Relaxed surfaces of Cu2AsAgS4 (I-4)

Miller indices refer to the conventional cell with roughly a = 5.3 Å, c = 10.9 Å. A slab's termination, or an adsorbate's site, needn't be the most stable one. Unless it was free, the lattice is the bulk crystal's, which may come from another functional.

A (102) slab (6 Ag, 6 As, 12 Cu and 24 S atoms), relaxed in r2SCAN+rVV10 with the first 16 atoms held:
48
Lattice="5.3261 0 0 0 15.2135 0 0 0 24.1673" pbc="T T F"
S 4.066 13.41 11.003
Cu 0 0.074 11.151
As 0 3.878 11.151
S 3.923 5.631 11.178
Ag 0 7.681 11.151
S 3.872 9.695 11.161
Cu 0 11.484 11.151
S 4.117 1.988 11.263
S 1.403 3.938 12.904
S 1.209 0.224 13.063
Cu 2.663 2.013 13.053
Cu 2.663 5.816 13.053
As 2.663 9.62 13.053
S 1.26 11.373 13.079
Ag 2.663 13.423 13.053
S 1.454 7.73 13.165
S 4.591 1.931 6.983
As 0.132 7.515 7.203
S 3.969 9.179 7.268
S 3.736 13.446 7.396
S 4.019 5.798 7.471
Cu 4.985 3.862 7.769
Ag 4.933 11.312 7.819
Cu 4.985 0.031 7.905
Ag 3.025 1.992 8.886
Cu 2.752 9.462 9.15
S 1.38 7.663 9.161
S 1.366 0.027 9.322
S 1.303 3.92 9.279
Cu 2.649 5.799 9.274
As 2.624 13.351 9.271
S 1.492 11.405 9.376
As 5.275 0.173 14.931
S 4.002 2.023 14.882
S 3.927 5.899 14.896
S 4.091 9.681 14.869
Cu 5.315 7.701 14.95
Cu 0.177 11.51 15.118
S 4.143 13.427 15.088
Ag 0.214 4.014 15.202
Cu 2.33 2.2 16.283
Cu 2.295 13.567 16.263
Ag 2.154 9.561 16.47
S 1.238 0.294 16.703
S 1.203 7.399 16.87
As 2.903 5.95 16.977
S 1.388 11.746 16.95
S 1.669 4.064 17.168

A (100) slab (4 Ag, 4 As, 8 Cu and 16 S atoms), relaxed in r2SCAN+rVV10:
32
Lattice="5.3261 0 0 0 10.862 0 0 0 24.9091" pbc="T T F"
S 0.713 8.84 7.195
S 4.512 7.363 7.291
As 0.396 5.532 8.352
Cu 2.626 8.065 8.361
Cu 0.309 10.228 8.827
Ag 2.711 2.827 9.158
S 3.67 9.613 9.689
S 1.146 1.18 9.793
S 4.249 4.479 9.766
S 1.518 6.738 9.823
Cu 5.31 2.823 10.953
Ag 5.228 8.21 11.028
As 2.598 0.011 11.167
Cu 2.779 5.488 11.243
S 4.033 1.377 12.228
S 1.273 4.144 12.344
S 1.391 9.575 12.565
S 3.956 6.808 12.681
Cu 5.21 0.057 13.666
As 0.065 5.442 13.743
Ag 2.761 2.779 13.881
Cu 2.679 8.254 13.957
S 1.145 1.307 15.086
S 1.517 6.611 15.117
S 3.74 9.91 15.143
S 4.319 4.182 15.22
Ag 5.278 8.258 15.751
Cu 2.354 4.797 16.082
Cu 0.037 2.634 16.548
As 2.267 0.101 16.557
S 3.477 1.932 17.618
S 1.95 3.409 17.714

A (102) slab (12 Ag, 12 As, 24 Cu and 48 S atoms), relaxed in r2SCAN+rVV10 with the first 46 atoms held:
96
Lattice="10.6522 0 0 0 15.2135 0 0 0 25.808" pbc="T T F"
S 4.066 13.41 11.003
S 9.392 13.41 11.003
Cu 0 0.074 11.151
Cu 5.326 0.074 11.151
As 0 3.878 11.151
As 5.326 3.878 11.151
S 3.923 5.631 11.178
S 9.249 5.631 11.178
Ag 0 7.681 11.151
Ag 5.326 7.681 11.151
S 3.872 9.695 11.161
S 9.198 9.695 11.161
Cu 0 11.484 11.151
Cu 5.326 11.484 11.151
S 4.117 1.988 11.263
S 9.443 1.988 11.263
S 1.403 3.938 12.904
S 6.729 3.938 12.904
S 1.209 0.224 13.063
S 6.535 0.224 13.063
Cu 2.663 2.013 13.053
Cu 7.989 2.013 13.053
Cu 2.663 5.816 13.053
Cu 7.989 5.816 13.053
As 2.663 9.62 13.053
As 7.989 9.62 13.053
S 1.26 11.373 13.079
S 6.586 11.373 13.079
Ag 2.663 13.423 13.053
Ag 7.989 13.423 13.053
S 1.454 7.73 13.165
S 6.78 7.73 13.165
S 4.066 9.681 14.805
S 9.392 9.681 14.805
As 0 0.148 14.954
As 5.326 0.148 14.954
S 3.923 1.902 14.981
S 9.249 1.902 14.981
Ag 0 3.952 14.954
Ag 5.326 3.952 14.954
S 3.872 5.966 14.964
S 9.198 5.966 14.964
Cu 0 7.755 14.954
Cu 5.326 7.755 14.954
Cu 0 11.558 14.954
Cu 5.326 11.558 14.954
S 9.954 1.976 6.828
As 5.408 7.746 7.113
S 3.888 6.02 7.195
As 0.126 7.544 7.196
S 9.275 9.189 7.268
S 3.974 9.432 7.299
S 8.988 13.396 7.344
S 3.548 13.526 7.289
S 9.313 5.841 7.427
Cu 10.173 0.032 7.694
Cu 10.269 3.899 7.683
Ag 10.257 11.314 7.78
Ag 5.018 11.587 7.784
Cu 5.266 4.715 8.085
Cu 5.217 14.488 8.189
Ag 8.494 1.978 8.811
S 6.641 7.67 9.104
S 1.235 4.104 9.224
Cu 7.948 5.8 9.228
Cu 2.774 5.893 9.201
S 1.378 7.696 9.154
Cu 8.06 9.421 9.17
Cu 2.731 9.492 9.172
S 1.176 15.16 9.197
S 6.694 3.801 9.318
As 7.984 13.321 9.285
As 2.551 13.356 9.282
S 6.799 0.046 9.385
S 1.46 11.413 9.362
S 6.826 11.389 9.378
Ag 2.392 1.994 9.583
S 4.099 13.455 15.092
S 9.415 13.452 15.1
Cu 7.579 13.497 16.294
Cu 2.271 13.551 16.286
Cu 2.263 2.18 16.386
Cu 7.586 2.154 16.389
Ag 7.52 9.526 16.444
Ag 2.173 9.579 16.446
S 6.544 0.221 16.776
S 1.217 0.252 16.773
S 1.279 11.727 16.804
S 6.576 11.684 16.825
S 1.202 7.453 16.875
S 6.395 7.464 16.949
S 6.745 4.022 17.038
S 1.472 4.08 16.993
As 2.8 5.893 16.989
As 7.988 5.891 16.951
S 9.251 6.105 18.552

A (110) slab (3 Ag, 3 As, 6 Cu and 12 S atoms), relaxed in r2SCAN+rVV10 with the first 8 atoms held:
24
Lattice="6.609 0 0 -2.3168 6.1896 0 0 0 23.9888" pbc="T T F"
Cu 3.305 0 11.002
S 3.112 2.258 10.966
Ag -1.158 3.095 11.002
S -1.194 5.578 11.039
S 2.196 5.396 12.748
As 0 0 12.885
Cu 2.146 3.095 12.885
S 0.008 2.242 13.023
S -1.714 5.521 6.885
S 3.449 2.352 7.448
Cu -1.246 3.643 7.813
Ag 0.417 5.997 7.768
S 0.094 2.281 8.934
Cu -2.225 6.093 8.992
As 2.211 3.067 9.1
S 2.204 5.329 9.255
S 3.235 2.437 14.73
S -1.292 5.327 14.708
Cu 5.426 3.045 14.836
Ag 1.119 6.143 14.98
Cu 6.225 0.13 16.199
S 0.028 2.306 16.596
As 2.25 2.871 16.766
S 2.176 5.129 16.952

A (121) slab (5 Ag, 5 As, 10 Cu and 20 S atoms), relaxed in r2SCAN+rVV10 with the first 15 atoms held:
40
Lattice="6.609 0 0 -0.1707 10.0192 0 0 0 25.7147" pbc="T T F"
Ag 0.988 9.275 10.953
S 2.138 3.57 11.087
Cu 0 2.831 11.535
S 1.024 6.96 11.853
Cu 5.451 6.407 12.117
S 6.559 0.75 12.527
As 4.292 9.983 12.698
S 5.643 4.328 12.999
Ag 3.305 3.539 13.28
S 4.284 7.854 13.414
Cu 2.146 7.115 13.861
S 3.34 1.224 14.18
Cu 1.158 0.671 14.443
S 2.097 5.034 14.854
As 0 4.247 15.025
S 2.817 9.59 7.402
As 6.427 1.214 7.89
S 2.217 1.479 7.881
S 1.318 5.901 8.348
Cu 1.469 8.107 8.257
S 6.187 9.183 8.812
Ag 5.725 4.998 9.102
Cu 3.973 8.674 9.17
S 5.562 2.594 9.496
Cu 3.296 2.197 9.741
S 4.225 6.607 10.146
As 2.159 5.716 10.369
S 3.447 0.156 10.782
S 1.224 8.588 15.311
S 6.425 2.077 15.702
Ag 5.46 7.939 15.703
Cu 4.261 1.467 16.365
S 5.326 5.502 16.402
Cu 3.146 4.783 16.957
Ag 1.639 2.261 17.165
S 4.237 9.406 17.261
As 2.126 8.748 17.442
Cu 0.454 6.012 17.529
S 3.696 2.889 18.016
S 2.388 6.594 18.2

A (112) slab (4 Ag, 4 As, 8 Cu and 16 S atoms), relaxed in r2SCAN+rVV10 with the first 16 atoms held:
32
Lattice="6.609 0 0 0 7.5322 0 0 0 24.5375" pbc="T T F"
S 1.351 1.919 10.311
S 4.455 7.395 10.295
S 4.413 3.903 10.354
S 1.194 5.613 10.537
Cu 2.317 0 11.148
Ag 5.621 1.883 11.148
As 2.317 3.766 11.148
Cu 5.621 5.649 11.148
S 2.267 0.137 13.449
S 2.309 3.629 13.39
S 5.814 5.685 13.406
S 5.657 1.847 13.632
As 0.171 0 14.243
Cu 3.475 1.883 14.243
Cu 0.171 3.766 14.243
Ag 3.475 5.649 14.243
S 3.594 5.725 7.167
S 6.569 0.118 7.316
S 3.368 1.825 7.345
S 6.576 3.612 7.283
Ag 1.215 5.576 7.924
As 4.474 0.009 8.04
Cu 1.15 1.916 7.999
Cu 4.515 3.741 8.011
S 6.572 3.851 16.523
S 0.219 7.369 16.504
S 3.718 1.897 16.559
Cu 1.36 5.501 16.773
S 3.503 5.527 16.849
Cu 4.632 7.407 16.755
Ag 1.37 1.962 16.887
As 4.644 3.681 17.661

A (213) slab (6 Ag, 6 As, 12 Cu and 24 S atoms), relaxed in r2SCAN+rVV10 with the first 18 atoms held:
48
Lattice="6.609 0 0 2.1461 11.7145 0 0 0 26.1421" pbc="T T F"
Cu 7.767 8.263 10.982
S 1.351 0.437 11.18
Cu 4.463 10.079 11.48
S 4.413 2.339 11.746
Ag 5.621 0.181 11.977
S 1.194 3.94 12.373
As 2.317 1.997 12.475
S 4.455 5.722 12.611
Cu 5.621 3.813 12.972
S 7.96 7.702 13.17
Cu 2.317 5.629 13.47
S 4.413 9.604 13.736
Ag 5.621 7.446 13.967
S 7.803 11.204 14.363
As 2.317 9.262 14.465
S 2.309 1.272 14.601
Cu 5.621 11.078 14.962
S 5.814 3.252 15.16
S 5.873 9.643 7.041
S 2.171 11.342 7.75
S 3.406 1.253 8.313
Ag 3.715 9.511 8.277
Cu 6.263 8.017 8.358
As 6.724 11.106 8.501
S 6.595 2.919 8.624
Cu 1.21 1.14 8.982
S 3.646 4.964 9.074
Cu 4.576 2.844 9.475
Ag 1.424 4.347 9.883
S 6.64 6.598 9.896
S 3.342 8.372 10.383
As 4.47 6.39 10.492
S 6.608 10.196 10.603
Cu 6.763 1.187 15.463
S 2.34 4.87 15.594
Cu 3.523 6.568 16.229
Ag 3.606 2.741 16.291
S 5.672 6.709 16.449
As 6.873 4.754 16.493
S 2.446 8.461 16.583
Cu 6.853 8.497 16.859
S 5.919 10.463 17.18
Ag 3.548 10.484 17.474
S 6.677 0.72 17.702
Cu 1.498 2.317 18.336
S 7.025 4.239 18.54
S 3.642 2.091 18.654
As 4.727 0.147 18.767

A (123) slab (6 Ag, 6 As, 12 Cu and 24 S atoms), relaxed in r2SCAN+rVV10 with the first 18 atoms held:
48
Lattice="6.609 0 0 -2.1461 11.7145 0 0 0 25.9244" pbc="T T F"
S 3.439 3.648 10.765
Ag 3.475 11.534 11.18
S 0.179 1.993 11.469
As 0.171 9.717 11.677
S 3.283 0.005 11.997
Cu 3.475 7.901 12.175
S 4.683 9.795 12.479
Cu 0.171 6.085 12.672
S 1.293 8.098 12.755
Ag 3.475 4.269 13.17
S 4.642 6.443 13.459
As 0.171 2.453 13.667
S 1.137 4.455 13.986
Cu 3.475 0.637 14.165
S 4.683 2.53 14.469
S 1.293 0.833 14.745
Cu 4.634 10.535 14.662
Ag 1.329 8.719 15.16
As 4.437 0.758 7.403
S 2.272 5.102 7.524
Ag 1.102 2.967 7.662
S 5.321 2.719 7.884
S 2.42 1.033 8.461
S 3.412 10.879 8.698
Cu -1.045 11.055 8.743
Cu 2.277 9.09 9.24
S 0.079 9.278 9.455
As 2.307 5.272 9.626
Ag -0.925 7.062 9.659
S 3.305 7.291 9.989
Cu 5.563 3.306 10.051
S 0.241 5.187 10.543
Cu 2.334 1.632 10.663
S 2.475 10.894 15.457
As 4.622 6.822 15.66
S -1.011 8.872 15.914
Cu 1.142 4.821 16.246
S 2.463 6.794 16.355
Cu 4.469 3.316 16.656
S -0.952 5.287 16.873
Ag 1.155 1.394 17.242
S 2.404 3.479 17.372
Cu 2.81 8.361 17.74
As 2.351 11.5 17.65
Cu -1.194 10.039 17.751
S 5.414 1.715 18.035
S 0.32 11.395 18.525
S 3.479 10.019 18.899
